Relaxed structures: Im-3m W(100) on P213 RhSi(100)

2 cells of W(100) on 1 of RhSi(100), with [011] along [010]; the film is strained by +4.7% and +4.7% in the plane and −3.3% along its normal. The learned potential PET-MAD placed the film on the substrate, for up to three pairs of terminations. DFT then relaxed up to 6 Å on each side of the interface, with the rest of the substrate held and the rest of the film rigid, and the same atoms of each slab alone.

The interface (Rh10Si10W16), relaxed in r2SCAN+rVV10:
36
Lattice="4.6776 0 0 0 4.6776 0 0 0 35.84" pbc="T T F"
Si 4.167 1.924 6.859
Rh 1.879 2.722 6.878
Si 1.928 0.41 7.525
Rh 4.241 4.27 7.658
Rh 0.424 1.891 9.129
Si 2.773 2.77 9.074
Si 0.431 4.249 9.932
Rh 2.772 0.45 9.967
Si 4.239 1.909 11.415
Rh 1.894 2.797 11.4
Si 1.914 0.428 12.272
Rh 4.221 4.224 12.299
Rh 0.455 1.863 13.696
Si 2.778 2.777 13.733
Si 0.413 4.26 14.624
Rh 2.802 0.476 14.656
Si 4.249 1.904 16.023
Rh 1.841 2.842 15.97
Rh 4.259 4.137 17.021
Si 2 0.756 17.158
W 4.388 1.536 18.615
W 2.005 3.366 18.619
W 2.031 1.23 20.045
W 4.354 3.691 20.051
W 4.366 1.278 21.605
W 2.024 3.611 21.607
W 2.025 1.292 23.092
W 4.363 3.617 23.095
W 4.366 1.284 24.663
W 2.027 3.623 24.663
W 2.028 1.286 26.144
W 4.367 3.624 26.144
W 4.369 1.285 27.77
W 2.03 3.624 27.77
W 2.033 1.285 29.032
W 4.372 3.624 29.032

The strained slab of Im-3m W(100) alone (W16), relaxed in r2SCAN+rVV10:
16
Lattice="4.6776 0 0 0 4.6776 0 0 0 24" pbc="T T F"
W 4.557 1.494 6.903
W 2.218 3.833 6.903
W 2.218 1.494 8.125
W 4.557 3.833 8.125
W 4.557 1.494 9.747
W 2.218 3.833 9.747
W 2.218 1.494 11.203
W 4.557 3.833 11.203
W 4.556 1.494 12.781
W 2.218 3.833 12.781
W 2.218 1.495 14.263
W 4.557 3.834 14.263
W 4.559 1.495 15.888
W 2.221 3.834 15.888
W 2.223 1.495 17.151
W 4.562 3.833 17.151
